Relaxed structures: P63/mmc AuSn(0001) on C2/m Sb2AsS2(20-1)

8 cells of AuSn(0001) on 3 of Sb2AsS2(20-1), with [1-540] along [112]; the film is strained by +3.7% and +0.2% in the plane and −1.1% along its normal. The learned potential PET-MAD placed the film on the substrate, for up to three pairs of terminations. DFT then relaxed up to 6 Å on each side of the interface, with the rest of the substrate held and the rest of the film rigid, and the same atoms of each slab alone.

The interface (30 As, 40 Au, 60 S, 60 Sb and 40 Sn atoms), relaxed in r2SCAN+rVV10:
230
Lattice="1.9717 11.4368 0 -11.8304 0 0 0 0 53.76" pbc="T T F"
Sb -9.865 3.237 7.392
Sb -5.921 3.237 7.392
Sb -1.978 3.237 7.392
S -7.887 0.344 7.571
S -3.943 0.344 7.571
S 0 0.344 7.571
As -7.893 5.046 7.59
As -3.95 5.046 7.59
As -0.006 5.046 7.59
Sb -7.886 9.792 7.587
Sb -3.942 9.792 7.587
Sb 0.001 9.792 7.587
S -9.858 7.943 7.829
S -5.915 7.943 7.829
S -1.972 7.943 7.829
S -9.858 2.508 9.744
S -5.915 2.508 9.744
S -1.971 2.508 9.744
Sb -7.887 0.656 9.983
Sb -3.944 0.656 9.983
Sb 0 0.656 9.983
As -7.893 5.412 9.984
As -3.949 5.412 9.984
As -0.006 5.412 9.984
S -7.883 10.097 10.008
S -3.94 10.097 10.008
S 0.004 10.097 10.008
Sb -9.864 7.231 10.21
Sb -5.92 7.231 10.21
Sb -1.977 7.231 10.21
Sb -7.887 3.336 12.764
Sb -3.943 3.336 12.764
Sb 0 3.336 12.764
S -9.859 0.44 13.003
S -5.915 0.44 13.003
S -1.972 0.44 13.003
As -9.859 5.158 13.015
As -5.915 5.158 13.015
As -1.972 5.158 13.015
Sb -9.859 9.87 13.021
Sb -5.915 9.87 13.021
Sb -1.972 9.87 13.021
S -7.887 8.025 13.281
S -3.943 8.025 13.281
S 0 8.025 13.281
S -7.887 2.624 15.163
S -3.943 2.624 15.163
S 0 2.624 15.163
Sb -9.859 0.779 15.423
Sb -5.915 0.779 15.423
Sb -1.972 0.779 15.423
As -9.859 5.491 15.43
As -5.915 5.491 15.43
As -1.972 5.491 15.43
S -9.859 10.209 15.441
S -5.915 10.209 15.441
S -1.972 10.209 15.441
Sb -7.887 7.313 15.681
Sb -3.943 7.313 15.681
Sb 0 7.313 15.681
Sb -9.859 3.448 18.198
Sb -5.915 3.448 18.198
Sb -1.972 3.448 18.198
S -7.887 0.552 18.438
S -3.943 0.552 18.438
S 0 0.552 18.438
As -7.887 5.27 18.449
As -3.943 5.27 18.449
As 0 5.27 18.449
Sb -7.887 9.982 18.456
Sb -3.943 9.982 18.456
Sb 0 9.982 18.456
S -9.859 8.138 18.715
S -5.915 8.138 18.715
S -1.972 8.138 18.715
S -9.859 2.736 20.598
S -5.915 2.736 20.598
S -1.972 2.736 20.598
Sb -7.887 0.891 20.858
Sb -3.943 0.891 20.858
Sb 0 0.891 20.858
As -7.887 5.604 20.864
As -3.943 5.604 20.864
As 0 5.604 20.864
S -7.887 10.322 20.875
S -3.943 10.322 20.875
S 0 10.322 20.875
Sb -9.859 7.426 21.115
Sb -5.915 7.426 21.115
Sb -1.972 7.426 21.115
Sb -7.887 3.561 23.633
Sb -3.943 3.561 23.633
Sb 0 3.561 23.633
S -9.859 0.665 23.872
S -5.915 0.665 23.872
S -1.972 0.665 23.872
As -9.859 5.383 23.884
As -5.915 5.383 23.884
As -1.972 5.383 23.884
Sb -9.859 10.095 23.89
Sb -5.915 10.095 23.89
Sb -1.972 10.095 23.89
S -7.887 8.25 24.15
S -3.943 8.25 24.15
S 0 8.25 24.15
S -7.887 2.849 26.032
S -3.943 2.849 26.032
S 0 2.849 26.032
Sb -9.859 1.004 26.292
Sb -5.915 1.004 26.292
Sb -1.972 1.004 26.292
As -9.859 5.716 26.299
As -5.915 5.716 26.299
As -1.972 5.716 26.299
S -9.859 10.434 26.31
S -5.915 10.434 26.31
S -1.972 10.434 26.31
Sb -7.887 7.539 26.549
Sb -3.943 7.539 26.549
Sb 0 7.539 26.549
Sb -9.873 3.623 29.137
Sb -5.872 3.624 29.143
S -0.067 0.788 29.227
Sb -1.955 3.626 29.232
Sb -7.846 10.327 29.221
Sb -3.851 10.28 29.242
S -7.866 0.814 29.271
Sb 0.014 10.311 29.34
S -3.914 0.74 29.352
As -7.874 5.401 29.366
As -3.926 5.456 29.354
As 0.006 5.466 29.422
S -5.936 8.409 29.44
S -9.789 8.413 29.55
S -1.997 8.37 29.625
S -5.913 2.873 31.534
S -9.914 2.941 31.555
S -1.967 2.965 31.642
As -3.932 5.986 31.742
S -3.954 10.498 31.705
S -7.876 10.564 31.671
Sb -8.026 1.011 31.794
Sb -0.083 1.176 31.764
As -7.886 5.888 31.79
Sb -5.927 7.775 31.825
S -0.008 10.487 31.827
Sb -4.02 0.874 31.95
As -0.044 5.955 31.878
Sb -9.834 7.71 31.916
Sb -1.951 7.846 32.053
Au -4.982 4.346 33.392
Au -7.903 4.931 34.163
Au -6.152 9.15 34.227
Au -0.641 5.442 34.319
Au -8.977 8.54 34.32
Au -7.375 0.536 34.44
Au -11.452 1.429 34.378
Au -4.56 0.375 34.769
Sn -6.023 2.783 35.33
Sn -10.303 3.847 35.266
Sn -3.15 4.998 35.286
Sn 0.449 7.934 35.523
Sn -3.635 9.299 35.51
Sn -1.997 0.864 35.622
Sn -7.769 10.989 35.602
Sn -6.894 6.928 35.776
Au -1.063 9.901 36.697
Au -3.644 2.754 36.849
Au -7.918 4.234 36.843
Au -4.296 6.926 36.836
Au -11.175 1.676 37.026
Au -0.038 5.588 36.959
Au -8.846 8.661 36.997
Au -5.223 11.151 37.013
Sn -4.624 0.369 38.249
Sn 1.375 10.572 38.237
Sn -8.717 1.884 38.296
Sn -1.225 3.334 38.26
Sn -5.354 4.668 38.28
Sn -9.508 6.171 38.319
Sn -1.889 7.575 38.252
Sn -6.116 8.868 38.331
Au -11.329 1.381 39.688
Au -3.689 2.811 39.688
Au -7.879 4.24 39.688
Au -0.238 5.67 39.688
Au -4.428 7.1 39.688
Au -8.618 8.529 39.688
Au -0.978 9.959 39.688
Au -5.168 11.389 39.688
Sn -2.017 0.897 41.068
Sn -6.207 2.327 41.068
Sn -10.397 3.756 41.068
Sn -2.756 5.186 41.068
Sn -6.946 6.616 41.068
Sn 0.694 8.045 41.068
Sn -3.496 9.475 41.068
Sn -7.686 10.904 41.068
Au -11.332 1.382 42.458
Au -3.691 2.812 42.458
Au -7.881 4.241 42.458
Au -0.241 5.671 42.458
Au -4.431 7.101 42.458
Au -8.621 8.53 42.458
Au -0.98 9.96 42.458
Au -5.17 11.389 42.458
Sn -4.628 0.432 43.863
Sn -8.818 1.862 43.863
Sn -1.177 3.292 43.863
Sn -5.367 4.721 43.863
Sn -9.557 6.151 43.863
Sn -1.917 7.581 43.863
Sn -6.107 9.01 43.863
Sn 1.534 10.44 43.863
Au -11.328 1.37 45.299
Au -3.687 2.799 45.299
Au -7.877 4.229 45.299
Au -0.237 5.659 45.299
Au -4.427 7.088 45.299
Au -8.617 8.518 45.299
Au -0.976 9.947 45.299
Au -5.166 11.377 45.299
Sn -2.011 0.884 46.388
Sn -6.201 2.313 46.388
Sn -10.391 3.743 46.388
Sn -2.75 5.172 46.388
Sn -6.94 6.602 46.388
Sn 0.7 8.031 46.388
Sn -3.49 9.461 46.388
Sn -7.679 10.891 46.388

The strained slab of P63/mmc AuSn(0001) alone (40 Au and 40 Sn atoms), relaxed in r2SCAN+rVV10:
80
Lattice="1.9717 11.4368 0 -11.8304 0 0 0 0 25.6" pbc="T T F"
Sn -5.38 4.525 7.237
Sn -9.398 6.185 7.229
Sn -4.544 0.319 7.261
Sn -8.854 1.879 7.332
Sn -1.073 3.294 7.3
Sn -1.776 7.482 7.258
Sn -6.068 9.014 7.351
Sn 1.532 10.413 7.352
Au -2.886 5.146 8.078
Au -3.481 9.375 8.138
Au -2.082 0.953 8.204
Au -6.291 2.159 8.178
Au -10.423 3.897 8.227
Au -6.896 6.558 8.153
Au 0.697 7.992 8.239
Au -7.787 10.927 8.222
Au -7.864 4.203 9.349
Au -1.004 9.977 9.348
Au -11.388 1.487 9.351
Au -3.812 2.843 9.352
Au -0.448 5.674 9.36
Au -4.446 7.079 9.359
Au -8.597 8.476 9.35
Au -5.213 11.244 9.352
Sn -4.674 0.427 10.7
Sn -8.841 1.836 10.714
Sn -1.248 3.287 10.739
Sn -5.414 4.732 10.724
Sn -9.622 6.122 10.666
Sn -1.966 7.615 10.728
Sn 1.522 10.443 10.72
Sn -6.147 8.97 10.755
Au -11.359 1.365 12.136
Au -3.719 2.794 12.136
Au -7.909 4.224 12.136
Au -0.268 5.654 12.136
Au -4.458 7.083 12.136
Au -8.648 8.513 12.136
Au -1.008 9.942 12.136
Au -5.198 11.372 12.136
Sn -2.047 0.881 13.517
Sn -6.237 2.31 13.517
Sn -10.427 3.74 13.517
Sn -2.786 5.169 13.517
Sn -6.976 6.599 13.517
Sn 0.664 8.029 13.517
Sn -3.526 9.458 13.517
Sn -7.716 10.888 13.517
Au -11.362 1.366 14.906
Au -3.721 2.795 14.906
Au -7.911 4.225 14.906
Au -0.271 5.654 14.906
Au -4.461 7.084 14.906
Au -8.65 8.514 14.906
Au -1.01 9.943 14.906
Au -5.2 11.373 14.906
Sn -4.658 0.416 16.311
Sn -8.848 1.846 16.311
Sn -1.207 3.275 16.311
Sn -5.397 4.705 16.311
Sn -9.587 6.134 16.311
Sn -1.947 7.564 16.311
Sn -6.137 8.994 16.311
Sn 1.504 10.423 16.311
Au -11.358 1.353 17.747
Au -3.717 2.783 17.747
Au -7.907 4.212 17.747
Au -0.267 5.642 17.747
Au -4.457 7.072 17.747
Au -8.647 8.501 17.747
Au -1.006 9.931 17.747
Au -5.196 11.36 17.747
Sn -2.041 0.867 18.836
Sn -6.231 2.296 18.836
Sn -10.421 3.726 18.836
Sn -2.78 5.156 18.836
Sn -6.97 6.585 18.836
Sn 0.67 8.015 18.836
Sn -3.519 9.445 18.836
Sn -7.709 10.874 18.836

The interface (30 As, 40 Au, 60 S, 60 Sb and 40 Sn atoms), relaxed in r2SCAN+rVV10:
230
Lattice="1.9717 11.4368 0 -11.8304 0 0 0 0 53.76" pbc="T T F"
Sb -9.865 3.237 7.221
Sb -5.921 3.237 7.221
Sb -1.978 3.237 7.221
S -7.887 0.344 7.4
S -3.943 0.344 7.4
S 0 0.344 7.4
As -7.893 5.046 7.419
As -3.95 5.046 7.419
As -0.006 5.046 7.419
Sb -7.886 9.792 7.416
Sb -3.942 9.792 7.416
Sb 0.001 9.792 7.416
S -9.858 7.943 7.658
S -5.915 7.943 7.658
S -1.972 7.943 7.658
S -9.858 2.508 9.573
S -5.915 2.508 9.573
S -1.971 2.508 9.573
Sb -7.887 0.656 9.812
Sb -3.944 0.656 9.812
Sb 0 0.656 9.812
As -7.893 5.412 9.813
As -3.949 5.412 9.813
As -0.006 5.412 9.813
S -7.883 10.097 9.837
S -3.94 10.097 9.837
S 0.004 10.097 9.837
Sb -9.864 7.231 10.039
Sb -5.92 7.231 10.039
Sb -1.977 7.231 10.039
Sb -7.887 3.336 12.593
Sb -3.943 3.336 12.593
Sb 0 3.336 12.593
S -9.859 0.44 12.833
S -5.915 0.44 12.833
S -1.972 0.44 12.833
As -9.859 5.158 12.844
As -5.915 5.158 12.844
As -1.972 5.158 12.844
Sb -9.859 9.87 12.85
Sb -5.915 9.87 12.85
Sb -1.972 9.87 12.85
S -7.887 8.025 13.11
S -3.943 8.025 13.11
S 0 8.025 13.11
S -7.887 2.624 14.993
S -3.943 2.624 14.993
S 0 2.624 14.993
Sb -9.859 0.779 15.253
Sb -5.915 0.779 15.253
Sb -1.972 0.779 15.253
As -9.859 5.491 15.259
As -5.915 5.491 15.259
As -1.972 5.491 15.259
S -9.859 10.209 15.27
S -5.915 10.209 15.27
S -1.972 10.209 15.27
Sb -7.887 7.313 15.51
Sb -3.943 7.313 15.51
Sb 0 7.313 15.51
Sb -9.859 3.448 18.028
Sb -5.915 3.448 18.028
Sb -1.972 3.448 18.028
S -7.887 0.552 18.267
S -3.943 0.552 18.267
S 0 0.552 18.267
As -7.887 5.27 18.278
As -3.943 5.27 18.278
As 0 5.27 18.278
Sb -7.887 9.982 18.285
Sb -3.943 9.982 18.285
Sb 0 9.982 18.285
S -9.859 8.138 18.545
S -5.915 8.138 18.545
S -1.972 8.138 18.545
S -9.859 2.736 20.427
S -5.915 2.736 20.427
S -1.972 2.736 20.427
Sb -7.887 0.891 20.687
Sb -3.943 0.891 20.687
Sb 0 0.891 20.687
As -7.887 5.604 20.694
As -3.943 5.604 20.694
As 0 5.604 20.694
S -7.887 10.322 20.705
S -3.943 10.322 20.705
S 0 10.322 20.705
Sb -9.859 7.426 20.944
Sb -5.915 7.426 20.944
Sb -1.972 7.426 20.944
Sb -7.887 3.561 23.462
Sb -3.943 3.561 23.462
Sb 0 3.561 23.462
S -9.859 0.665 23.702
S -5.915 0.665 23.702
S -1.972 0.665 23.702
As -9.859 5.383 23.713
As -5.915 5.383 23.713
As -1.972 5.383 23.713
Sb -9.859 10.095 23.719
Sb -5.915 10.095 23.719
Sb -1.972 10.095 23.719
S -7.887 8.25 23.979
S -3.943 8.25 23.979
S 0 8.25 23.979
S -7.887 2.849 25.862
S -3.943 2.849 25.862
S 0 2.849 25.862
Sb -9.859 1.004 26.122
Sb -5.915 1.004 26.122
Sb -1.972 1.004 26.122
As -9.859 5.716 26.128
As -5.915 5.716 26.128
As -1.972 5.716 26.128
S -9.859 10.434 26.139
S -5.915 10.434 26.139
S -1.972 10.434 26.139
Sb -7.887 7.539 26.379
Sb -3.943 7.539 26.379
Sb 0 7.539 26.379
Sb -9.905 3.707 28.924
Sb -5.937 3.674 28.928
Sb -1.976 3.69 28.931
S -7.917 0.797 29.035
S -3.924 0.82 29.132
S -0.003 0.794 29.127
As -0.031 5.527 29.145
Sb -7.891 10.301 29.129
Sb -3.956 10.271 29.078
Sb -0.016 10.279 29.122
As -7.907 5.484 29.18
As -3.963 5.485 29.191
S -5.894 8.415 29.316
S -9.88 8.411 29.4
S -2.014 8.414 29.389
S -5.943 2.994 31.335
S -9.913 3.02 31.359
S -1.95 2.994 31.357
Sb -7.826 1.131 31.531
S -3.977 10.609 31.535
Sb -3.935 1.08 31.59
Sb 0.023 1.205 31.596
As -3.97 5.884 31.611
As -0.033 5.915 31.612
As -7.917 5.977 31.616
S -7.86 10.551 31.611
S -0.063 10.561 31.604
Sb -5.898 7.795 31.738
Sb -9.931 7.785 31.787
Sb -1.999 7.752 31.798
Sn -3.58 4.07 34.258
Sn -11.239 2.557 34.438
Sn -7.774 5.368 34.422
Sn -8.553 9.736 34.418
Sn -7.038 1.14 34.532
Sn -0.113 6.805 34.545
Sn -4.322 8.293 34.512
Sn -0.877 11.153 34.459
Au -6.033 3.53 35.437
Au -9.563 0.654 35.513
Au -1.945 2.132 35.462
Au -10.237 4.891 35.508
Au -2.639 6.344 35.519
Au -6.894 7.792 35.456
Au 0.782 9.257 35.521
Au -3.371 10.656 35.516
Sn -0.241 0.178 36.926
Sn -4.412 1.575 36.935
Sn -0.965 4.423 36.927
Sn -5.139 5.854 36.897
Sn -9.364 7.293 36.941
Sn -5.908 10.128 36.928
Sn -8.6 2.958 36.968
Sn -1.71 8.718 36.971
Au -9.579 0.562 38.334
Au -1.921 1.999 38.316
Au -6.111 3.437 38.292
Au -10.316 4.879 38.316
Au -2.672 6.29 38.33
Au -6.851 7.697 38.297
Au 0.8 9.148 38.328
Au -3.418 10.596 38.329
Sn -7.069 1.045 39.691
Sn -11.259 2.475 39.691
Sn -3.619 3.904 39.691
Sn -7.809 5.334 39.691
Sn -0.168 6.764 39.691
Sn -4.358 8.193 39.691
Sn -8.548 9.623 39.691
Sn -0.908 11.052 39.691
Au -9.588 0.561 41.073
Au -1.947 1.991 41.073
Au -6.137 3.421 41.073
Au -10.327 4.85 41.073
Au -2.687 6.28 41.073
Au -6.877 7.709 41.073
Au 0.764 9.139 41.073
Au -3.426 10.569 41.073
Sn -0.269 0.082 42.509
Sn -4.459 1.511 42.509
Sn -8.649 2.941 42.509
Sn -1.008 4.371 42.509
Sn -5.198 5.8 42.509
Sn -9.388 7.23 42.509
Sn -1.747 8.659 42.509
Sn -5.937 10.089 42.509
Au -9.593 0.573 43.832
Au -1.953 2.002 43.832
Au -6.143 3.432 43.832
Au -10.333 4.862 43.832
Au -2.692 6.291 43.832
Au -6.882 7.721 43.832
Au 0.758 9.15 43.832
Au -3.432 10.58 43.832
Sn -7.083 1.039 45.476
Sn -11.273 2.469 45.476
Sn -3.633 3.898 45.476
Sn -7.823 5.328 45.476
Sn -0.182 6.757 45.476
Sn -4.372 8.187 45.476
Sn -8.562 9.617 45.476
Sn -0.922 11.046 45.476
Au -9.594 0.546 46.591
Au -1.954 1.975 46.591
Au -6.144 3.405 46.591
Au -10.334 4.835 46.591
Au -2.693 6.264 46.591
Au -6.883 7.694 46.591
Au 0.757 9.123 46.591
Au -3.433 10.553 46.591

The strained slab of P63/mmc AuSn(0001) alone (40 Au and 40 Sn atoms), relaxed in r2SCAN+rVV10:
80
Lattice="1.9717 11.4368 0 -11.8304 0 0 0 0 25.6" pbc="T T F"
Sn -7.094 1.157 6.725
Sn -11.283 2.588 6.725
Sn -3.643 4.017 6.724
Sn -7.832 5.446 6.724
Sn -0.192 6.876 6.724
Sn -4.382 8.305 6.724
Sn -8.572 9.735 6.724
Sn -0.933 11.165 6.725
Au -9.599 0.674 7.81
Au -1.958 2.105 7.81
Au -6.147 3.533 7.81
Au -10.337 4.963 7.81
Au -2.697 6.393 7.81
Au -6.887 7.822 7.81
Au 0.753 9.252 7.81
Au -3.437 10.681 7.81
Sn -0.26 0.166 9.215
Sn -4.45 1.595 9.214
Sn -8.64 3.025 9.214
Sn -0.999 4.455 9.215
Sn -5.19 5.884 9.214
Sn -9.379 7.314 9.215
Sn -1.739 8.743 9.215
Sn -5.929 10.172 9.214
Au -9.573 0.617 10.639
Au -1.934 2.047 10.639
Au -6.123 3.477 10.639
Au -10.313 4.906 10.639
Au -2.673 6.335 10.639
Au -6.862 7.765 10.639
Au 0.778 9.194 10.639
Au -3.412 10.624 10.639
Sn -7.066 1.103 12.008
Sn -11.256 2.532 12.008
Sn -3.616 3.962 12.008
Sn -7.805 5.391 12.008
Sn -0.165 6.821 12.008
Sn -4.355 8.251 12.008
Sn -8.545 9.68 12.008
Sn -0.904 11.11 12.008
Au -9.584 0.619 13.39
Au -1.944 2.048 13.39
Au -6.134 3.478 13.39
Au -10.324 4.907 13.39
Au -2.683 6.337 13.39
Au -6.873 7.767 13.39
Au 0.767 9.196 13.39
Au -3.423 10.626 13.39
Sn -0.265 0.139 14.826
Sn -4.455 1.569 14.826
Sn -8.645 2.998 14.826
Sn -1.005 4.428 14.826
Sn -5.195 5.858 14.826
Sn -9.384 7.287 14.826
Sn -1.744 8.717 14.826
Sn -5.934 10.146 14.826
Au -9.59 0.63 16.148
Au -1.949 2.06 16.148
Au -6.139 3.489 16.148
Au -10.329 4.919 16.148
Au -2.689 6.349 16.148
Au -6.879 7.778 16.148
Au 0.762 9.208 16.148
Au -3.428 10.637 16.148
Sn -7.08 1.096 17.793
Sn -11.27 2.526 17.793
Sn -3.629 3.956 17.793
Sn -7.819 5.385 17.793
Sn -0.179 6.815 17.793
Sn -4.369 8.244 17.793
Sn -8.559 9.674 17.793
Sn -0.918 11.104 17.793
Au -9.591 0.603 18.907
Au -1.95 2.033 18.907
Au -6.14 3.462 18.907
Au -10.33 4.892 18.907
Au -2.69 6.322 18.907
Au -6.88 7.751 18.907
Au 0.761 9.181 18.907
Au -3.429 10.61 18.907
